Relaxed crystal structures

ThSi3O8 (C2/m), relaxed in r2SCAN:
{"group": "C2/m", "cell": {"a": 7.645, "b": 5.193, "c": 6.846, "beta": 93.16}, "sites": [["Th", "2c", 0, 0, 0.5], ["Si", "2a", 0, 0, 0], ["Si", "4i", 0.365, 0, 0.2081], ["O", "4i", 0.2187, 0, 0.0366], ["O", "4i", 0.3013, 0, 0.4319], ["O", "8j", 0.484, 0.2623, 0.1961]]}
